Relaxed point defects in Lu4Al2O9 (P21/c)

Each is one defect in a periodic cell, named by the atoms that it adds and removes. Nearby atoms may have rearranged, and its site needn't be the most stable one. Unless it was free, the lattice is the bulk crystal's, which may come from another functional.

Al in place of one O atom (Al17Lu32O71, charge +1), loosely relaxed in r2SCAN:
120
Lattice="-3.771 0 -10.4971 7.1852 -10.2669 0.005 -7.1852 -10.2669 -0.005" pbc="T T T"
O -4.33 -13.014 -10.276
O -4.354 -2.762 -10.31
O -8.476 -13.057 -10.061
O -1.278 -12.978 -10.08
Lu 0.753 -11.62 -9.931
Lu -6.467 -11.586 -9.839
Lu -2.875 -1.282 -9.723
Lu -2.911 -11.49 -9.625
O 2.52 -10.216 -9.455
O -4.727 -10.204 -9.352
O -8.253 -10.345 -9.296
O -0.973 -10.341 -9.32
O -8.232 -7.557 -9.256
O -1.048 -7.552 -9.317
Al -6.621 -6.862 -9.349
Al 0.587 -6.917 -9.319
Al -2.648 -17.142 -9.199
Al -2.679 -6.909 -9.208
O -2.735 -15.45 -8.912
O -6.505 -5.173 -8.931
O -2.779 -5.216 -8.91
O -6.489 -15.546 -8.726
Lu -4.595 -4.078 -8.451
Lu -4.577 -14.354 -8.448
Lu -1.052 -14.161 -8.237
Lu -1.091 -3.959 -8.197
O -6.222 -12.913 -8.065
O 0.999 -12.822 -8.077
O 1.1 -7.803 -7.881
O -6.07 -7.705 -7.917
O -3.152 -2.561 -7.853
O -3.157 -12.863 -7.808
O -3.052 -17.945 -7.673
O -3 -7.751 -7.679
Lu 2.705 -9.258 -7.578
Lu -1.104 -9.039 -7.636
Lu -8.134 -9.079 -7.521
Lu -4.669 -9.229 -7.321
O -6.478 -10.361 -6.814
O -2.75 -10.314 -6.842
O 0.843 -10.291 -6.79
O 4.478 -10.308 -6.786
Al -6.582 -12.069 -6.57
Al 0.641 -12.033 -6.563
O -0.996 -12.604 -6.467
O -4.512 -15.35 -6.362
O -0.996 -15.38 -6.416
Al -2.634 -11.992 -6.387
O -1.079 -5.264 -6.387
O -4.562 -5.017 -6.386
O -1.013 -2.471 -6.441
Al -2.613 -1.741 -6.405
Lu 0.833 -6.268 -6.216
Lu -6.343 -6.336 -6.115
Lu -2.692 -16.6 -5.918
Lu -2.927 -6.406 -5.878
O -0.764 -18.096 -5.691
O -0.56 -8.059 -5.652
O -4.889 -7.835 -5.469
Al 0.847 -9.233 -5.317
O -6.03 -12.686 -5.048
O 1.131 -12.647 -5.029
O -2.981 -12.636 -4.8
O -2.992 -2.401 -4.829
Lu -0.924 -14 -4.62
Lu -0.967 -3.841 -4.609
Lu -4.588 -14.172 -4.358
Lu 2.565 -14.13 -4.332
O -2.857 -18.064 -4.218
O -2.701 -7.874 -4.158
O 0.796 -5.247 -4.17
Al -1.228 -18.764 -4.141
O 0.773 -15.469 -4.123
O -2.666 -15.304 -4.099
O -2.739 -5.072 -4.101
Al -1.11 -8.613 -3.951
Al -4.33 -8.504 -3.956
Al 2.758 -8.524 -3.928
O -4.482 -10.203 -3.726
O -8.224 -10.155 -3.642
O 2.833 -10.209 -3.525
Lu -6.312 -11.29 -3.229
Lu 0.843 -11.215 -3.096
Lu 4.424 -11.485 -2.96
O -1.231 -10.113 -3.04
Lu -2.872 -11.481 -2.872
O -0.73 -12.79 -2.815
O -0.72 -2.532 -2.844
O -0.718 -17.888 -2.709
O -4.885 -12.807 -2.559
O 2.311 -12.782 -2.577
O -0.708 -7.564 -2.618
O -4.722 -7.671 -2.458
O 2.488 -7.642 -2.417
Lu -2.687 -16.587 -2.297
Lu -2.679 -6.335 -2.292
Lu 0.822 -16.435 -2.1
Lu 0.824 -6.182 -2.063
O 2.708 -15.331 -1.601
O -0.995 -5.059 -1.598
O 2.745 -5.074 -1.609
O -0.992 -15.334 -1.535
Al -1.092 -13.628 -1.318
Al -1.104 -3.371 -1.35
Al -4.328 -13.679 -1.15
Al 2.835 -13.655 -1.163
O -2.718 -12.998 -1.169
O 4.463 -12.999 -1.22
O -6.251 -10.352 -1.175
O 0.951 -10.332 -1.056
O 4.444 -10.215 -1.136
Lu -0.874 -19.306 -0.961
O -2.915 -10.244 -1.032
Lu -0.951 -9.083 -0.912
Lu 2.667 -8.959 -0.651
Lu -4.552 -8.92 -0.596
O -2.515 -7.533 -0.43
O 4.746 -7.52 -0.41
O 0.585 -17.81 -0.219
O 0.56 -7.557 -0.226

Al in place of one O atom (Al17Lu32O71, charge +3), relaxed in r2SCAN:
120
Lattice="-3.771 0 -10.4971 7.1852 -10.2669 0.005 -7.1852 -10.2669 -0.005" pbc="T T T"
O -4.332 -12.98 -10.279
O -4.354 -2.761 -10.315
O -8.521 -13.091 -10.072
O -1.27 -12.973 -10.058
Lu -6.41 -11.585 -9.866
Lu 0.752 -11.637 -9.94
Lu -2.856 -1.283 -9.741
Lu -2.896 -11.492 -9.564
O 2.517 -10.222 -9.466
O -8.175 -10.348 -9.38
O -0.959 -10.337 -9.299
O -4.72 -10.188 -9.301
O -1.029 -7.558 -9.269
Al 0.614 -6.944 -9.273
Al -6.659 -6.839 -9.316
Al -2.674 -17.168 -9.196
O -8.253 -7.575 -9.242
Al -2.644 -6.881 -9.147
O -2.753 -15.478 -8.861
O -6.525 -5.154 -8.905
O -2.783 -5.207 -8.822
O -6.484 -15.583 -8.629
Lu -4.607 -4.056 -8.454
Lu -4.582 -14.349 -8.439
Lu -1.068 -14.168 -8.219
Lu -1.107 -3.92 -8.182
O -6.236 -12.89 -8.092
O 1.016 -12.784 -8.055
O -6.066 -7.703 -7.915
O -3.131 -2.559 -7.86
O -3.166 -12.876 -7.8
O 1.107 -7.841 -7.824
O -3.109 -17.977 -7.676
Lu 2.687 -9.319 -7.579
Lu -1.116 -9.057 -7.604
O -2.992 -7.763 -7.649
Lu -8.132 -9.099 -7.531
Lu -4.679 -9.226 -7.261
O -2.756 -10.339 -6.85
O -6.487 -10.363 -6.782
O 4.489 -10.321 -6.821
O 0.8 -10.302 -6.676
Al -6.576 -12.077 -6.566
O -1.008 -12.631 -6.458
Al 0.621 -12.057 -6.526
O -0.996 -15.364 -6.388
Al -2.642 -12.013 -6.377
O -1.119 -5.24 -6.374
O -4.596 -4.988 -6.39
O -1.007 -2.473 -6.412
Al -2.605 -1.745 -6.404
O -4.522 -15.352 -6.35
Lu 0.79 -6.212 -6.271
Lu -6.366 -6.331 -6.112
Lu -2.692 -16.587 -5.965
Lu -2.979 -6.356 -5.914
O -0.783 -18.091 -5.716
O -0.505 -7.996 -5.633
O -4.917 -7.817 -5.468
Al 0.777 -9.254 -5.267
O -6.016 -12.707 -5.048
O 1.099 -12.635 -4.97
O -2.992 -12.677 -4.801
O -3.017 -2.38 -4.826
Lu -0.933 -14.004 -4.594
Lu -0.983 -3.851 -4.587
Lu 2.558 -14.133 -4.387
O -2.915 -18.101 -4.305
Lu -4.606 -14.226 -4.35
Al -1.262 -18.751 -4.168
O -2.757 -7.84 -4.162
O 0.76 -5.283 -4.182
O 0.778 -15.461 -4.106
O -2.665 -15.332 -4.109
O -0.386 -9.996 -4.089
O -2.774 -5.077 -4.085
Al -4.377 -8.492 -3.961
Al -1.171 -8.423 -4.023
Al 2.752 -8.561 -3.887
O -4.468 -10.199 -3.761
O 2.721 -10.265 -3.555
O -8.248 -10.134 -3.631
Lu -6.328 -11.274 -3.265
Lu 4.443 -11.484 -2.965
Lu 0.934 -11.383 -2.953
Lu -2.967 -11.571 -2.904
O -0.843 -12.664 -2.788
O -0.719 -2.508 -2.841
O -0.776 -17.863 -2.729
O -4.844 -12.748 -2.573
O 2.295 -12.938 -2.536
O -4.74 -7.673 -2.46
O -0.726 -7.695 -2.545
O 2.508 -7.673 -2.389
Lu -2.687 -16.577 -2.299
Lu -2.73 -6.318 -2.25
Lu 0.812 -16.438 -2.09
Lu 0.819 -6.211 -2.091
O -0.989 -5.062 -1.655
O 2.693 -5.043 -1.719
O -0.997 -15.291 -1.578
O 2.721 -15.423 -1.444
Al -1.094 -3.374 -1.356
Al -1.122 -13.598 -1.307
Al -4.368 -13.68 -1.158
O 4.465 -13.013 -1.231
O -6.229 -10.342 -1.198
O -2.694 -10.186 -1.221
O 4.422 -10.209 -1.151
Al 2.867 -13.732 -1.099
O -2.756 -13.009 -1.139
Lu -0.867 -19.303 -0.98
O 0.916 -10.317 -1.026
Lu -0.884 -8.969 -0.687
Lu -4.515 -8.916 -0.621
Lu 2.695 -8.944 -0.601
O -2.523 -7.509 -0.389
O 4.751 -7.509 -0.384
O 0.589 -17.819 -0.237
O 0.601 -7.467 -0.188

Al in place of one O atom (Al17Lu32O71, charge +5), loosely relaxed in r2SCAN:
120
Lattice="-3.771 0 -10.4971 7.1852 -10.2669 0.005 -7.1852 -10.2669 -0.005" pbc="T T T"
O -4.323 -2.783 -10.297
O -4.311 -12.936 -10.242
O -8.519 -13.087 -10.069
O -1.242 -12.939 -10.048
Lu -6.394 -11.573 -9.854
Lu 0.753 -11.706 -9.815
Lu -2.834 -1.279 -9.744
O 2.407 -10.221 -9.611
Lu -2.893 -11.457 -9.463
O -8.162 -10.337 -9.414
O -0.861 -10.281 -9.321
O -4.719 -10.17 -9.263
Al -6.677 -6.836 -9.313
Al -2.712 -17.208 -9.222
O -8.272 -7.577 -9.241
O -1.015 -7.518 -9.167
Al 0.645 -6.97 -9.233
Al -2.646 -6.906 -9.048
O -2.796 -15.507 -8.949
O -6.548 -5.148 -8.917
O -2.799 -5.26 -8.656
O -6.459 -15.615 -8.602
Lu -4.603 -4.087 -8.464
Lu -4.598 -14.372 -8.436
Lu -1.148 -14.248 -8.246
Lu -1.099 -3.924 -8.171
O -6.27 -12.911 -8.085
O 1.085 -12.793 -8.05
O -6.035 -7.702 -7.933
O -3.087 -2.615 -7.901
O -3.168 -12.937 -7.789
O 1.1 -7.889 -7.778
O -3.188 -18.005 -7.71
Lu 2.643 -9.392 -7.676
Lu -8.12 -9.118 -7.564
O -2.942 -7.807 -7.552
Lu -1.036 -9.06 -7.549
Lu -4.673 -9.237 -7.216
O -2.71 -10.409 -6.968
O 4.475 -10.363 -7.003
O -6.496 -10.379 -6.774
O 0.798 -10.387 -6.679
Al -6.59 -12.095 -6.554
O -0.995 -12.707 -6.52
Al 0.632 -12.151 -6.519
Al -2.615 -1.754 -6.466
O -1.045 -15.408 -6.403
Al -2.614 -12.055 -6.392
O -4.671 -4.905 -6.363
O -4.495 -15.393 -6.335
Lu 0.821 -6.225 -6.273
O -1.073 -5.285 -6.347
O -1.025 -2.5 -6.342
Lu -6.392 -6.327 -6.121
Lu -3.025 -6.244 -5.959
Lu -2.698 -16.67 -5.939
O -0.803 -18.102 -5.743
O -4.911 -7.771 -5.466
O -0.11 -8.126 -5.412
O -5.979 -12.736 -5.057
Al 0.612 -9.719 -5.085
O 1.005 -12.595 -4.896
O -3.197 -2.201 -4.895
O -2.933 -12.703 -4.8
Lu -0.96 -14.042 -4.61
Lu -0.869 -3.928 -4.566
O -2.983 -18.322 -4.387
Lu -4.55 -14.233 -4.337
Lu 2.522 -14.088 -4.347
Al -1.253 -18.768 -4.195
O -2.676 -7.74 -4.247
O 0.813 -5.307 -4.164
O -2.657 -15.419 -4.078
O 0.754 -15.442 -4.099
O 1.989 -9.901 -4.087
O -2.768 -4.971 -4.112
O -0.759 -10.175 -3.999
Al -4.298 -8.431 -3.985
Al -1.14 -8.423 -3.972
O -4.37 -10.145 -3.786
O -8.156 -10.136 -3.64
Lu -6.225 -11.246 -3.309
Al 3.125 -8.852 -3.305
Lu 4.587 -11.607 -3.06
Lu -2.841 -11.511 -2.934
O -0.691 -2.489 -2.86
O -0.826 -17.817 -2.768
Lu 0.836 -11.411 -2.8
O -0.791 -12.774 -2.742
O -4.778 -12.711 -2.603
O 2.446 -12.709 -2.559
O -0.701 -7.702 -2.495
O -4.685 -7.616 -2.482
O 2.499 -7.587 -2.317
Lu -2.73 -6.261 -2.279
Lu -2.686 -16.507 -2.192
Lu 0.818 -16.413 -2.11
Lu 0.828 -6.175 -2.071
O 3.939 -9.814 -1.997
O -0.995 -5.013 -1.701
O 2.693 -4.999 -1.682
O 2.711 -15.263 -1.61
O -0.993 -15.324 -1.44
Al -1.056 -3.337 -1.35
Al -4.345 -13.624 -1.168
Al -1.117 -13.623 -1.232
O 4.526 -12.874 -1.201
O -6.219 -10.337 -1.224
O -2.668 -10.167 -1.21
Lu -0.844 -19.278 -1.081
Al 2.903 -13.608 -1.127
O -2.728 -12.973 -1.127
O 0.9 -10.27 -0.966
Lu -4.496 -8.921 -0.653
Lu -0.925 -8.935 -0.632
Lu 2.564 -8.816 -0.472
O -2.546 -7.453 -0.408
O 0.592 -17.865 -0.29
O 4.743 -7.598 -0.333
O 0.641 -7.471 -0.119

Al in place of one O atom (Al17Lu32O71, charge -1), loosely relaxed in r2SCAN:
120
Lattice="-3.771 0 -10.4971 7.1852 -10.2669 0.005 -7.1852 -10.2669 -0.005" pbc="T T T"
O -4.374 -13.029 -10.254
O -4.31 -2.76 -10.291
O -1.331 -13.022 -10.07
O -8.461 -13.028 -10.042
Lu -6.461 -11.601 -9.849
Lu 0.759 -11.587 -9.829
Lu -2.953 -11.513 -9.601
Lu -2.859 -1.254 -9.641
O -1.051 -10.368 -9.427
O 2.528 -10.239 -9.433
Al -6.618 -6.866 -9.353
O -8.199 -10.318 -9.325
O -4.762 -10.197 -9.349
O -8.224 -7.554 -9.256
O -1.021 -7.587 -9.346
Al 0.589 -6.881 -9.342
Al -2.644 -17.156 -9.176
Al -2.645 -6.934 -9.232
O -6.542 -15.437 -8.999
O -6.509 -5.179 -8.958
O -2.766 -15.469 -8.903
O -2.75 -5.241 -8.902
Lu -4.589 -4.107 -8.457
Lu -4.625 -14.406 -8.43
Lu -1.066 -14.183 -8.224
Lu -1.062 -3.99 -8.193
O -6.224 -12.904 -8.037
O 0.998 -12.895 -8.039
O -6.081 -7.701 -7.91
O 1.237 -7.63 -7.895
O -3.185 -12.923 -7.802
O -3.14 -2.623 -7.837
Lu -1.141 -9.096 -7.696
O -3.024 -7.758 -7.707
O -2.987 -17.958 -7.635
Lu 2.713 -9.221 -7.541
Lu -8.127 -9.063 -7.525
Lu -4.679 -9.235 -7.327
O 0.605 -10.327 -7.124
O 4.54 -10.362 -6.969
O -2.799 -10.375 -6.939
O -6.482 -10.355 -6.787
Al 0.628 -12.01 -6.551
O -1.017 -12.632 -6.479
Al -6.593 -12.063 -6.546
O -1.004 -15.412 -6.405
Al -2.654 -12.03 -6.405
O -1 -5.311 -6.374
O -4.552 -5.045 -6.386
O -1.021 -2.478 -6.41
Al -2.631 -1.745 -6.413
O -4.557 -15.384 -6.316
Lu -6.344 -6.352 -6.087
Lu 0.881 -6.433 -5.977
Lu -2.723 -16.62 -5.873
Lu -2.883 -6.412 -5.919
O -0.785 -18.107 -5.658
O -0.543 -8.207 -5.743
Al 0.981 -9.419 -5.455
O -4.861 -7.836 -5.479
O 1.073 -12.778 -5.046
O -6.027 -12.667 -5.023
O -2.99 -12.638 -4.802
O -3.052 -2.332 -4.821
Lu -0.904 -14.005 -4.623
Lu -0.945 -3.823 -4.599
Lu -4.59 -14.168 -4.287
Lu 2.573 -14.149 -4.317
O -2.926 -18.079 -4.175
O -2.626 -7.868 -4.217
Al -1.294 -18.768 -4.118
O 0.786 -15.504 -4.119
O -2.658 -15.302 -4.085
O -2.719 -5.061 -4.128
O 0.752 -5.142 -4.093
Al -0.959 -8.569 -3.992
Al -4.254 -8.492 -3.98
Al 2.57 -8.404 -3.856
O -8.263 -10.168 -3.674
O -4.466 -10.184 -3.744
Lu -6.318 -11.249 -3.22
Lu 0.847 -11.195 -3.138
O -1.198 -10.087 -3.117
O 2.789 -10.001 -3.048
Lu -2.845 -11.459 -2.899
Lu 4.385 -11.443 -2.924
O -0.728 -12.772 -2.813
O -0.74 -2.498 -2.828
O -0.717 -17.906 -2.704
O 2.342 -12.748 -2.589
O -0.766 -7.529 -2.585
O -4.883 -12.722 -2.547
O -4.668 -7.657 -2.485
Lu -2.699 -16.58 -2.263
O 2.561 -7.509 -2.265
Lu -2.66 -6.327 -2.31
Lu 0.828 -16.453 -2.106
Lu 0.824 -6.187 -2.069
O 2.702 -15.295 -1.661
O 2.718 -4.974 -1.708
O -0.952 -15.317 -1.562
O -1.01 -5.029 -1.58
Al -1.095 -13.621 -1.318
Al -1.106 -3.338 -1.326
Al 2.835 -13.633 -1.161
O -2.718 -12.98 -1.192
O 4.46 -12.97 -1.163
O -6.233 -10.338 -1.159
Al -4.341 -13.62 -1.149
O 4.546 -10.255 -1.067
O -2.889 -10.244 -1.062
O 0.849 -10.391 -1.043
Lu -0.856 -19.296 -0.907
Lu -0.957 -9.079 -0.937
Lu 2.67 -9.118 -0.819
Lu -4.534 -8.915 -0.606
O -2.536 -7.535 -0.435
O 4.834 -7.491 -0.403
O 0.636 -17.808 -0.222
O 0.503 -7.546 -0.22

Al in place of one O atom (Al17Lu32O71, charge -3), loosely relaxed in r2SCAN:
120
Lattice="-3.771 0 -10.4971 7.1852 -10.2669 0.005 -7.1852 -10.2669 -0.005" pbc="T T T"
O -4.363 -13.062 -10.262
O -4.293 -2.722 -10.263
O -8.458 -12.958 -10.08
O -1.314 -13 -10.053
Lu -6.441 -11.605 -9.863
Lu 0.74 -11.506 -9.701
Lu -2.956 -11.5 -9.635
O -1.201 -10.251 -9.458
O 2.622 -10.149 -9.513
Lu -2.854 -1.215 -9.548
O -4.758 -10.196 -9.361
Al -6.654 -6.89 -9.36
Al 0.672 -6.759 -9.418
O -8.143 -10.309 -9.336
O -8.272 -7.551 -9.342
O -6.585 -15.285 -9.218
Al -2.518 -6.967 -9.173
Al -2.721 -17.183 -9.126
O -6.514 -5.209 -8.988
O -2.717 -5.248 -9.028
O -0.85 -7.484 -8.935
O -2.741 -15.494 -8.787
Lu -4.582 -4.158 -8.476
Lu -4.632 -14.433 -8.419
Lu -1.008 -14.155 -8.21
O 1.804 -7.178 -8.165
Lu -1.088 -3.95 -8.242
O 1.022 -13.024 -7.986
O -6.211 -12.881 -8.032
O -6.162 -7.723 -7.897
O -3.194 -12.903 -7.802
O 0.68 -10.535 -7.768
O -3.109 -2.698 -7.83
O -3.133 -7.724 -7.724
O -2.858 -18.032 -7.566
Lu 2.619 -9.167 -7.601
Lu -1.054 -9.168 -7.472
Lu -8.137 -9.053 -7.538
Lu -4.671 -9.219 -7.347
O 4.493 -10.419 -7.143
O -2.835 -10.347 -6.815
O -6.473 -10.336 -6.748
Al 0.709 -11.896 -6.576
O -0.982 -12.548 -6.505
Al -6.585 -12.044 -6.541
O -0.958 -15.392 -6.396
Al -2.644 -12.023 -6.402
O -0.983 -5.143 -6.434
O -4.553 -5.04 -6.396
O -1.026 -2.39 -6.393
Al -2.663 -1.74 -6.427
O -4.544 -15.361 -6.286
Lu 0.806 -6.455 -6.124
Lu -6.311 -6.355 -6.075
Lu -2.694 -16.585 -5.924
Lu -2.841 -6.483 -5.848
O -1.061 -7.657 -5.743
O -0.728 -18.118 -5.639
O -4.839 -7.843 -5.455
Al 1.053 -9.35 -5.418
O 1.059 -12.801 -5.061
O -6.03 -12.696 -5.025
O -2.961 -12.666 -4.805
O -3.059 -2.3 -4.815
Lu -0.874 -13.965 -4.661
Lu -0.904 -3.828 -4.639
Lu 2.586 -14.144 -4.376
Lu -4.587 -14.202 -4.31
O -2.914 -18.11 -4.249
Al -1.271 -18.765 -4.117
O 0.808 -15.503 -4.097
O -2.638 -15.31 -4.111
Al -0.992 -8.513 -4.081
O 0.778 -5.223 -4.111
O -2.686 -5.043 -4.095
O -2.717 -7.855 -3.961
Al -4.327 -8.493 -3.918
Al 2.668 -8.555 -3.846
O -4.485 -10.196 -3.728
O -8.257 -10.154 -3.608
Lu -6.313 -11.274 -3.197
Lu 0.874 -11.214 -3.211
O -1.172 -10.06 -3.147
Lu 4.424 -11.515 -2.855
Lu -2.816 -11.437 -2.931
O 2.849 -10.063 -2.918
O -0.71 -12.774 -2.822
O -0.713 -2.532 -2.805
O -0.756 -17.868 -2.706
O 2.328 -12.8 -2.585
O -4.866 -12.733 -2.571
O -0.675 -7.527 -2.603
O -4.801 -7.684 -2.432
O 2.534 -7.508 -2.401
Lu -2.714 -16.584 -2.315
Lu -2.638 -6.318 -2.271
Lu 0.808 -16.437 -2.065
Lu 0.857 -6.167 -2.023
O 2.743 -4.962 -1.718
O -0.998 -15.322 -1.556
O 2.705 -15.338 -1.571
O -0.969 -5.044 -1.501
Al -1.098 -13.622 -1.328
Al -1.085 -3.342 -1.28
Al -4.323 -13.602 -1.158
O 4.468 -13.032 -1.169
O -2.705 -12.949 -1.22
O -6.215 -10.327 -1.173
Al 2.844 -13.653 -1.138
O 0.817 -10.452 -1.112
O -2.861 -10.23 -1.085
O 4.566 -10.304 -1.011
Lu -0.909 -9.088 -0.994
Lu -0.867 -19.306 -0.926
Lu 2.672 -9.105 -0.822
Lu -4.534 -8.945 -0.616
O 4.632 -7.556 -0.476
O -2.467 -7.547 -0.424
O 0.516 -17.759 -0.189
O 0.784 -7.649 -0.22

Al in place of one O atom (Al17Lu32O71, charge +2, atomic moments summing to 0.4 μB), loosely relaxed in r2SCAN:
120
Lattice="-3.771 0 -10.4971 7.1852 -10.2669 0.005 -7.1852 -10.2669 -0.005" pbc="T T T"
O -4.325 -13.005 -10.27
O -4.363 -2.761 -10.316
O -8.485 -13.083 -10.074
O -1.261 -12.972 -10.072
Lu 0.758 -11.643 -9.95
Lu -6.435 -11.58 -9.862
Lu -2.853 -1.295 -9.749
Lu -2.904 -11.496 -9.61
O 2.526 -10.232 -9.475
O -8.216 -10.351 -9.338
O -0.962 -10.345 -9.302
O -4.711 -10.186 -9.348
O -8.239 -7.566 -9.251
O -1.048 -7.562 -9.296
Al 0.594 -6.952 -9.279
Al -6.633 -6.853 -9.34
Al -2.658 -17.152 -9.206
Al -2.671 -6.901 -9.177
O -2.739 -15.459 -8.9
O -6.511 -5.166 -8.916
O -2.784 -5.216 -8.864
O -6.477 -15.596 -8.628
Lu -4.599 -4.062 -8.457
Lu -4.575 -14.35 -8.445
Lu -1.061 -14.165 -8.232
Lu -1.1 -3.938 -8.192
O -6.236 -12.911 -8.088
O 1.02 -12.791 -8.066
O -6.07 -7.706 -7.92
O -3.126 -2.565 -7.863
O -3.161 -12.867 -7.807
O 1.061 -7.858 -7.821
O -3.099 -17.952 -7.687
O -2.992 -7.753 -7.652
Lu 2.714 -9.3 -7.61
Lu -1.12 -9.058 -7.613
Lu -8.127 -9.091 -7.531
Lu -4.673 -9.23 -7.299
O -6.482 -10.369 -6.814
O -2.758 -10.328 -6.839
O 4.483 -10.314 -6.808
O 0.835 -10.288 -6.685
Al -6.575 -12.08 -6.576
O -0.998 -12.609 -6.473
Al 0.635 -12.038 -6.549
O -1.009 -15.375 -6.406
O -4.514 -15.349 -6.355
Al -2.639 -12.005 -6.381
O -1.109 -5.264 -6.378
O -4.598 -4.98 -6.385
O -1.007 -2.479 -6.423
Al -2.605 -1.742 -6.408
Lu 0.819 -6.205 -6.26
Lu -6.366 -6.329 -6.116
Lu -2.701 -16.601 -5.934
Lu -2.98 -6.349 -5.901
O -0.782 -18.094 -5.708
O -0.533 -8.124 -5.583
O -4.918 -7.824 -5.478
Al 0.916 -9.134 -5.35
O -6.009 -12.696 -5.058
O 1.111 -12.612 -4.998
O -2.975 -12.678 -4.805
O -3.009 -2.375 -4.83
Lu -0.936 -14.001 -4.609
Lu -0.971 -3.846 -4.597
O -2.89 -18.092 -4.261
Lu -4.589 -14.193 -4.334
Lu 2.55 -14.107 -4.347
Al -1.243 -18.756 -4.154
O -2.76 -7.777 -4.155
O 0.779 -5.268 -4.179
O 0.773 -15.461 -4.114
O -2.657 -15.33 -4.095
O -2.765 -5.04 -4.09
Al -4.365 -8.479 -3.962
Al -1.22 -8.536 -3.97
Al 2.772 -8.56 -3.858
O -4.455 -10.185 -3.753
O -8.214 -10.136 -3.621
O 2.82 -10.244 -3.497
O -1.148 -10.182 -3.445
Lu -6.284 -11.283 -3.249
Lu 0.872 -11.266 -3.086
Lu 4.464 -11.485 -2.961
Lu -2.833 -11.477 -2.925
O -0.737 -12.783 -2.794
O -0.701 -2.521 -2.846
O -0.755 -17.866 -2.721
O -4.857 -12.774 -2.577
O 2.27 -12.835 -2.55
O -0.705 -7.62 -2.603
O -4.748 -7.67 -2.455
O 2.506 -7.655 -2.378
Lu -2.684 -16.583 -2.278
Lu -2.71 -6.306 -2.27
Lu 0.809 -16.434 -2.089
Lu 0.827 -6.196 -2.078
O 2.726 -5.048 -1.671
O -0.983 -5.061 -1.626
O 2.709 -15.367 -1.531
O -1.006 -15.335 -1.506
Al -1.093 -3.373 -1.36
Al -1.098 -13.628 -1.303
Al -4.326 -13.663 -1.171
O -2.717 -12.982 -1.166
O 4.464 -13.016 -1.248
O -6.23 -10.352 -1.187
Al 2.839 -13.681 -1.143
O 0.937 -10.333 -1.063
O -2.806 -10.208 -1.111
O 4.443 -10.217 -1.136
Lu -0.862 -19.311 -0.986
Lu -0.905 -9.034 -0.853
Lu 2.684 -8.966 -0.619
Lu -4.527 -8.923 -0.615
O -2.509 -7.519 -0.419
O 4.758 -7.528 -0.376
O 0.588 -17.821 -0.23
O 0.567 -7.523 -0.203

Al in place of one O atom (Al17Lu32O71, charge +4, atomic moments summing to 0.4 μB), loosely relaxed in r2SCAN:
120
Lattice="-3.771 0 -10.4971 7.1852 -10.2669 0.005 -7.1852 -10.2669 -0.005" pbc="T T T"
O -4.31 -12.952 -10.27
O -4.353 -2.764 -10.271
O -8.545 -13.079 -10.065
O -1.246 -12.954 -10.042
Lu -6.397 -11.576 -9.852
Lu 0.758 -11.707 -9.781
Lu -2.857 -1.266 -9.702
O 2.392 -10.218 -9.567
Lu -2.893 -11.47 -9.513
O -8.163 -10.339 -9.411
O -0.88 -10.294 -9.324
O -4.717 -10.172 -9.292
O -8.258 -7.571 -9.263
Al 0.607 -6.932 -9.28
Al -6.664 -6.835 -9.319
Al -2.688 -17.182 -9.21
O -1.041 -7.513 -9.188
Al -2.669 -6.898 -9.075
O -2.782 -15.479 -8.972
O -6.547 -5.147 -8.908
O -6.469 -15.574 -8.663
O -2.803 -5.236 -8.736
Lu -4.591 -14.361 -8.444
Lu -4.607 -4.087 -8.434
Lu -1.135 -14.23 -8.223
Lu -1.096 -3.937 -8.182
O -6.249 -12.897 -8.089
O 1.061 -12.791 -8.004
O 1.095 -7.853 -7.864
O -6.052 -7.697 -7.926
O -3.105 -2.617 -7.882
O -3.163 -12.911 -7.803
O -3.121 -17.979 -7.693
Lu 2.654 -9.313 -7.616
Lu -8.133 -9.103 -7.564
O -2.97 -7.789 -7.578
Lu -1.042 -9.052 -7.538
Lu -4.676 -9.227 -7.241
O 4.481 -10.368 -6.994
O -2.728 -10.383 -6.947
O -6.495 -10.369 -6.799
Al -6.589 -12.08 -6.565
O 0.808 -10.342 -6.645
O -1.007 -12.679 -6.491
Al 0.618 -12.092 -6.473
Al -2.611 -1.758 -6.456
O -4.493 -15.359 -6.358
O -1.06 -15.419 -6.39
Al -2.627 -12.034 -6.393
O -1.073 -5.284 -6.369
O -4.635 -4.962 -6.353
O -1.016 -2.494 -6.381
Lu 0.85 -6.264 -6.275
Lu -6.39 -6.339 -6.11
Lu -2.729 -16.688 -5.892
Lu -2.987 -6.301 -5.932
O -0.807 -18.112 -5.731
O -0.305 -8.061 -5.53
O -4.946 -7.817 -5.452
O -6.007 -12.713 -5.052
Al 0.876 -9.425 -5.126
O 1.021 -12.691 -4.908
O -3.138 -2.288 -4.887
O -2.969 -12.677 -4.805
Lu -0.953 -14.036 -4.612
Lu -0.884 -3.912 -4.604
Lu -4.576 -14.219 -4.374
Lu 2.539 -14.139 -4.333
Al -1.186 -18.778 -4.165
O -2.876 -18.204 -4.203
O -2.723 -7.799 -4.221
O 0.802 -5.284 -4.162
O 0.752 -15.469 -4.095
O -2.68 -15.37 -4.078
O 2.175 -10.033 -4.08
O -2.738 -5.02 -4.104
O -0.527 -10.073 -4.046
Al -4.341 -8.462 -3.961
Al -1.154 -8.436 -4.013
O -8.175 -10.183 -3.706
O -4.425 -10.173 -3.734
Lu -6.275 -11.274 -3.271
Al 3.168 -8.857 -3.295
Lu 4.545 -11.607 -3.052
Lu -2.916 -11.563 -2.905
Lu 0.837 -11.407 -2.903
O -0.838 -12.741 -2.763
O -0.723 -2.516 -2.849
O -0.712 -17.87 -2.736
O -4.813 -12.759 -2.584
O 2.447 -12.729 -2.569
O -0.726 -7.681 -2.535
O -4.69 -7.627 -2.459
Lu -2.693 -16.554 -2.253
O 2.443 -7.631 -2.326
Lu -2.717 -6.289 -2.272
Lu 0.826 -16.416 -2.088
Lu 0.817 -6.182 -2.085
O 4.005 -9.791 -1.955
O 2.728 -15.268 -1.613
O -1.001 -5.03 -1.633
O 2.705 -5.049 -1.646
O -1.005 -15.325 -1.501
Al -1.132 -13.627 -1.26
Al -1.075 -3.345 -1.325
O 4.515 -12.861 -1.185
O -6.25 -10.343 -1.199
O -2.684 -10.182 -1.217
Al -4.363 -13.667 -1.144
Al 2.901 -13.611 -1.125
O -2.75 -12.999 -1.111
Lu -0.861 -19.263 -1.011
O 0.905 -10.296 -1.011
Lu -0.911 -8.957 -0.681
Lu -4.508 -8.928 -0.644
Lu 2.553 -8.827 -0.481
O 4.715 -7.567 -0.37
O -2.526 -7.476 -0.403
O 0.58 -17.851 -0.254
O 0.617 -7.491 -0.135
